Trigonal BiIrF6 from first principles

This crystal was modelled from BiRuF6 (R-3; itself a constructed crystal) by replacing Ru by Ir.

How was it computed?
VASP relaxed the cell in r2SCAN, with PBE PAW potentials (F, Ir, Bi_d), a 520 eV cutoff, Gaussian smearing of 0.1 eV. That geometry also served for the hybrid HSE06 (VASP). A copy was also relaxed with PBEsol (VASP).

Computing times, on virtual CPUs of a shared Intel Xeon server
Method | k-points | One run
r2SCAN (VASP) | 9×9×9 | not given
r2SCAN (GPAW) | 9×9×9 | 8.4 min on 8 CPUs
PBEsol (VASP) | 9×9×9 | not given
MS-PBEl (VASP) | 9×9×9 | not given
HSE06 (VASP) | 5×5×5 | not given
One run is the wall time to compute the 8-atom cell from scratch, at fixed geometry with those k-points, plus any analysis of its bands, orbitals and charges, which differs between methods.

Spin-orbit coupling is left out of the properties listed below, though the crystal holds Bi and Ir.

Where are the atoms?
The crystal is trigonal (R-3). Its primitive cell in POSCAR format:
BiIrF6
1.0
2.6006 1.5014 5.0796
-2.6006 1.5014 5.0796
0 -3.0029 5.0796
F Ir Bi
6 1 1
Direct
0.7218 0.1036 0.4354
0.2782 0.8964 0.5646
0.1036 0.4354 0.7218
0.8964 0.5646 0.2782
0.4354 0.7218 0.1036
0.5646 0.2782 0.8964
0.5 0.5 0.5
0 0 0

What does the calculation predict?
Property | Method and value
Band gap (eV) | r2SCAN gives 2.07, HSE06 gives 3.52, PBEsol gives 1.45
Formation energy (eV/atom) | r2SCAN gives −2.020, PBEsol gives −1.806
Volume per atom (Å³) | r2SCAN gives 14.88, PBEsol gives 15.04
Harmonic-mean electron mass (m_e) | r2SCAN gives 0.891, PBEsol gives 0.893
Harmonic-mean hole mass (m_e) | r2SCAN gives 2.64, PBEsol gives 2.69

In r2SCAN the gap is indirect; the valence edge is mainly Ir d and F p; the conduction edge is mainly Ir d. The machine-learned potential MACE-MPA-0 disagrees on the volume per atom, giving 16.20 Å³.

What is known of its stability?
At 0 K, the machine-learned potential MACE-MPA-0 finds a vibration that is very soft or unstable.